Relaxed surfaces of Sr6Mg23Cd (Fm-3m)

Miller indices refer to the conventional cell with roughly a = 15.0 Å. A slab's termination, or an adsorbate's site, needn't be the most stable one. Unless it was free, the lattice is the bulk crystal's, which may come from another functional.

A (100) slab (2 Cd, 46 Mg and 12 Sr atoms), relaxed in r2SCAN with the first 25 atoms held:
60
Lattice="10.6051 0 0 0 10.6051 0 0 0 28.547" pbc="T T F"
Mg 5.303 2.685 11.497
Mg 2.685 5.303 11.497
Mg 7.92 5.303 11.497
Mg 5.303 7.92 11.497
Cd 0 0 13.348
Mg 5.303 0 13.348
Sr 2.313 2.313 13.348
Sr 8.292 2.313 13.348
Mg 0 5.303 13.348
Mg 5.303 5.303 13.348
Sr 2.313 8.292 13.348
Sr 8.292 8.292 13.348
Mg 5.303 2.685 15.199
Mg 2.685 5.303 15.199
Mg 7.92 5.303 15.199
Mg 5.303 7.92 15.199
Mg 3.701 0 15.965
Mg 6.904 0 15.965
Mg 0 3.701 15.965
Mg 0 6.904 15.965
Sr 0 0 16.619
Mg 2.651 2.651 17.098
Mg 7.954 2.651 17.098
Mg 2.651 7.954 17.098
Mg 7.954 7.954 17.098
Mg 2.459 0 7.923
Mg 8.146 0 7.923
Mg 0 2.459 7.923
Mg 0 8.146 7.923
Mg 5.303 1.525 8.499
Mg 1.525 5.303 8.499
Mg 9.081 5.303 8.499
Mg 5.303 9.081 8.499
Sr 5.303 5.303 8.973
Mg 2.684 2.684 9.588
Mg 7.921 2.684 9.588
Mg 2.684 7.921 9.588
Mg 7.921 7.921 9.588
Sr 0 0 10.26
Mg 3.675 0 10.792
Mg 6.93 0 10.792
Mg 0 3.675 10.792
Mg 0 6.93 10.792
Sr 5.303 5.303 17.761
Mg 5.303 1.639 18.26
Mg 1.639 5.303 18.26
Mg 8.966 5.303 18.26
Mg 5.303 8.966 18.26
Mg 2.662 0 18.912
Mg 7.943 0 18.912
Mg 0 2.662 18.912
Mg 0 7.943 18.912
Mg 0 0 20.455
Mg 5.303 0 20.817
Mg 0 5.303 20.817
Sr 2.894 2.894 20.91
Sr 7.712 2.894 20.91
Sr 2.894 7.712 20.91
Sr 7.712 7.712 20.91
Cd 5.303 5.303 21.11

A (100) slab (2 Cd, 46 Mg and 12 Sr atoms), relaxed in r2SCAN with the first 26 atoms held:
60
Lattice="10.6051 0 0 0 10.6051 0 0 0 30.3979" pbc="T T F"
Cd 0 0 13.348
Mg 5.303 0 13.348
Sr 2.313 2.313 13.348
Sr 8.292 2.313 13.348
Mg 0 5.303 13.348
Mg 5.303 5.303 13.348
Sr 2.313 8.292 13.348
Sr 8.292 8.292 13.348
Mg 5.303 2.685 15.199
Mg 2.685 5.303 15.199
Mg 7.92 5.303 15.199
Mg 5.303 7.92 15.199
Mg 3.701 0 15.965
Mg 6.904 0 15.965
Mg 0 3.701 15.965
Mg 0 6.904 15.965
Sr 0 0 16.619
Mg 2.651 2.651 17.098
Mg 7.954 2.651 17.098
Mg 2.651 7.954 17.098
Mg 7.954 7.954 17.098
Sr 5.303 5.303 17.576
Mg 5.303 1.602 18.23
Mg 1.602 5.303 18.23
Mg 9.003 5.303 18.23
Mg 5.303 9.003 18.23
Mg 10.385 7.98 7.906
Mg 7.98 10.385 7.906
Mg 5.351 1.534 8.513
Mg 1.534 5.351 8.513
Mg 9.051 5.268 8.569
Mg 5.268 9.051 8.569
Sr 5.304 5.304 8.877
Mg 7.942 2.649 9.581
Mg 2.649 7.942 9.581
Mg 2.802 2.802 9.668
Mg 7.863 7.863 9.659
Sr 0.136 0.136 10.027
Mg 3.708 0.039 10.743
Mg 0.039 3.708 10.743
Mg 6.975 0.001 10.822
Mg 0.001 6.975 10.822
Mg 5.345 2.751 11.488
Mg 2.751 5.345 11.488
Mg 7.845 5.281 11.481
Mg 5.281 7.845 11.481
Mg 7.936 0.047 18.907
Mg 0.047 7.936 18.907
Mg 2.654 0.071 18.964
Mg 0.071 2.654 18.964
Mg 10.572 10.572 20.535
Sr 3.337 3.337 20.7
Cd 5.796 5.796 20.701
Sr 7.654 2.943 20.877
Mg 10.602 5.259 20.879
Sr 2.943 7.654 20.877
Mg 5.259 10.602 20.879
Sr 8.047 8.047 21.188
Mg 2.506 0.35 22.211
Mg 0.35 2.506 22.211

A (110) slab (2 Cd, 46 Mg and 12 Sr atoms), relaxed in r2SCAN with the first 28 atoms held:
60
Lattice="10.6051 0 0 0 14.9979 0 0 0 24.4034" pbc="T T F"
Mg 0 0 11.401
Mg 5.303 0 11.401
Mg 2.617 1.851 11.401
Mg 7.988 1.851 11.401
Sr 0 4.228 11.401
Mg 3.701 4.882 11.401
Mg 6.904 4.882 11.401
Cd 0 7.499 11.401
Mg 5.303 7.499 11.401
Mg 3.701 10.116 11.401
Mg 6.904 10.116 11.401
Sr 0 10.77 11.401
Mg 2.617 13.147 11.401
Mg 7.988 13.147 11.401
Mg 5.303 2.617 13.003
Mg 5.303 12.381 13.003
Sr 2.313 7.499 13.714
Sr 8.292 7.499 13.714
Mg 0 1.851 14.018
Mg 0 13.147 14.018
Mg 2.651 3.749 14.052
Mg 7.954 3.749 14.052
Mg 5.303 5.648 14.086
Mg 5.303 9.35 14.086
Mg 2.651 11.248 14.052
Mg 7.954 11.248 14.052
Sr 2.99 0 14.391
Sr 7.615 0 14.391
Mg 0 4.825 7.895
Mg 0 10.172 7.895
Sr 3.033 0 8.394
Sr 7.573 0 8.394
Mg 2.636 3.692 8.768
Mg 7.969 3.692 8.768
Mg 5.303 5.542 8.801
Mg 5.303 9.456 8.801
Mg 2.636 11.306 8.768
Mg 7.969 11.306 8.768
Mg 0 1.764 8.887
Mg 0 13.234 8.887
Sr 2.301 7.499 9.004
Sr 8.304 7.499 9.004
Mg 5.303 2.591 9.794
Mg 5.303 12.406 9.794
Mg 0 4.884 15.094
Mg 0 10.114 15.094
Mg 0 7.499 16.545
Mg 5.303 7.499 16.535
Mg 0 0 16.634
Mg 2.647 5.75 16.624
Mg 7.958 5.75 16.624
Mg 2.647 9.248 16.624
Mg 7.958 9.248 16.624
Mg 1.598 2.683 16.734
Mg 9.007 2.683 16.734
Sr 5.303 3.368 16.714
Sr 5.303 11.63 16.714
Mg 1.598 12.315 16.734
Mg 9.007 12.315 16.734
Cd 5.303 0 16.862

A (111) slab (2 Cd, 46 Mg and 12 Sr atoms), relaxed in r2SCAN with the first 30 atoms held:
60
Lattice="10.6051 0 0 -5.3025 9.1843 0 0 0 32.3309" pbc="T T F"
Mg 5.303 0.039 12.085
Mg 2.685 4.573 12.085
Mg 7.92 4.573 12.085
Mg 0 6.123 12.95
Mg 0 3.061 13.153
Mg 5.303 3.061 13.153
Mg -2.651 7.654 13.153
Mg 2.651 7.654 13.153
Mg 0 0 13.356
Mg 2.685 1.55 14.222
Mg 7.92 1.55 14.222
Mg 5.303 6.084 14.222
Sr -2.313 4.788 15.594
Sr 2.313 4.788 15.594
Sr 0 8.794 15.594
Mg 0 1.849 15.972
Mg -3.701 8.26 15.972
Mg 3.701 8.26 15.972
Mg 5.303 3.061 16.359
Mg 2.651 1.531 17.483
Mg 7.954 1.531 17.483
Cd 0 6.123 17.483
Mg 5.303 6.123 17.483
Mg 0 0 18.607
Mg 5.303 1.212 18.994
Mg 3.701 3.986 18.994
Mg 6.904 3.986 18.994
Sr 0 3.452 19.371
Sr -2.313 7.458 19.371
Sr 2.313 7.458 19.371
Mg 0 6.123 8.006
Cd 0 0 8.391
Mg 5.303 0.078 8.935
Mg 2.719 4.553 8.935
Mg 7.886 4.553 8.935
Mg 5.303 3.061 10.001
Mg 0 4.241 10.342
Mg -1.63 7.064 10.342
Mg 1.63 7.064 10.342
Sr 2.255 1.302 10.682
Sr 8.35 1.302 10.682
Sr 5.303 6.58 10.682
Mg 2.605 1.504 20.755
Mg 8 1.504 20.755
Mg 5.303 6.176 20.755
Mg 5.303 3.061 21.607
Mg 5.303 0.036 21.846
Mg 2.682 4.574 21.846
Mg 7.923 4.574 21.846
Mg 0 0 21.901
Mg 0 6.123 21.906
Mg 0 3.072 22.822
Mg -2.642 7.648 22.822
Mg 2.642 7.648 22.822
Sr 2.982 1.722 24.268
Sr 7.623 1.722 24.268
Sr 5.303 5.741 24.268
Mg -1.559 5.223 24.578
Mg 1.559 5.223 24.578
Mg 0 7.923 24.578

A (210) slab (4 Cd, 92 Mg and 24 Sr atoms), relaxed in r2SCAN with the first 42 atoms held:
120
Lattice="14.9979 0 0 -7.4989 16.7681 0 0 0 28.4148" pbc="T T F"
Mg 0 5.03 11.903
Mg 7.499 5.03 11.903
Mg -3.749 13.415 11.903
Mg 3.749 13.415 11.903
Sr 0 13.843 12.117
Mg 4.882 3.511 12.409
Mg 10.116 3.511 12.409
Mg -1.851 10.889 12.709
Mg 1.851 10.889 12.709
Mg 1.851 2.483 12.752
Mg 13.147 2.483 12.752
Sr 7.499 8.598 13.151
Mg 2.617 5.537 13.422
Mg 12.381 5.537 13.422
Mg 0 0 13.58
Sr 4.228 0 13.58
Cd 7.499 0 13.58
Sr 10.77 0 13.58
Mg -3.749 8.384 13.58
Mg 3.749 8.384 13.58
Mg -4.882 11.231 13.737
Mg 4.882 11.231 13.737
Sr 0 8.17 14.008
Mg 5.648 5.88 14.45
Mg 9.35 5.88 14.45
Mg -5.648 14.285 14.407
Mg 5.648 14.285 14.407
Mg -2.617 13.257 14.75
Mg 2.617 13.257 14.75
Sr 7.499 2.926 15.042
Mg 3.749 3.354 15.256
Mg 11.248 3.354 15.256
Mg 0 11.738 15.256
Mg 7.499 11.738 15.256
Sr 0 3.782 15.47
Mg -2.617 10.218 15.763
Mg 2.617 10.218 15.763
Mg 1.851 0.828 16.063
Mg 13.147 0.828 16.063
Mg 5.648 9.19 16.105
Mg 9.35 9.19 16.105
Sr 0 15.305 16.505
Mg 5.769 0.975 8.006
Mg 9.229 0.975 8.006
Mg -4.809 16.446 8.137
Mg 4.809 16.446 8.137
Mg -1.687 9.322 8.172
Mg 1.687 9.322 8.172
Sr 0 6.218 8.357
Mg 3.723 6.858 8.591
Mg 11.275 6.858 8.591
Mg 7.499 14.965 8.624
Mg 0 15.118 8.734
Cd 7.499 11.635 8.805
Sr 7.499 7.382 8.868
Mg -4.886 13.429 9.017
Mg 4.886 13.429 9.017
Mg 5.626 4.17 9.338
Mg 9.371 4.17 9.338
Mg -1.811 12.407 9.413
Mg 1.811 12.407 9.413
Sr 0 1.893 9.669
Mg -2.642 15.526 10.073
Mg 2.642 15.526 10.073
Mg 3.709 1.681 10.213
Mg 11.289 1.681 10.213
Sr -4.495 10.074 10.251
Sr 4.495 10.074 10.251
Mg 2.619 4.557 10.362
Mg 12.379 4.557 10.362
Mg 0 10.064 10.527
Sr 7.499 1.502 10.799
Mg -1.876 7.6 11.073
Mg 1.876 7.6 11.073
Mg -5.704 15.915 11.133
Mg 5.704 15.915 11.133
Mg 4.896 6.536 11.383
Mg 10.102 6.536 11.383
Sr 7.499 12.871 11.726
Sr 3.119 6.721 16.805
Mg 7.499 6.695 16.828
Sr 11.879 6.721 16.805
Mg -4.894 12.212 16.788
Mg 4.894 12.212 16.788
Mg -3.804 15.129 16.944
Mg 3.804 15.129 16.944
Mg 4.859 1.219 17.105
Mg 10.139 1.219 17.105
Sr 7.499 14.76 17.377
Mg 5.617 4.296 17.721
Mg 9.38 4.296 17.721
Mg -1.996 12.599 17.748
Mg 1.996 12.599 17.748
Mg 2.513 3.263 18.13
Mg 12.485 3.263 18.13
Cd 0 6.319 18.053
Sr 0 9.769 18.336
Mg 0 1.486 18.458
Mg 7.499 1.781 18.641
Mg -3.731 9.962 18.674
Mg 3.731 9.962 18.674
Sr 7.499 10.559 18.853
Mg 2.608 0.221 19.238
Mg 12.39 0.221 19.238
Mg 5.622 7.474 19.194
Mg 9.376 7.474 19.194
Mg -1.845 16.054 19.454
Mg 1.845 16.054 19.454
Mg 0 13.591 19.78
Mg -2.141 7.464 20.015
Mg 2.141 7.464 20.015
Mg 4.803 2.255 20.096
Mg 10.195 2.255 20.096
Mg 3.867 5.07 20.24
Mg 11.13 5.07 20.24
Sr -4.45 13.545 20.177
Sr 4.45 13.545 20.177
Cd 7.499 15.713 20.364
Sr 0 4.309 20.616
Sr 7.499 4.797 20.713
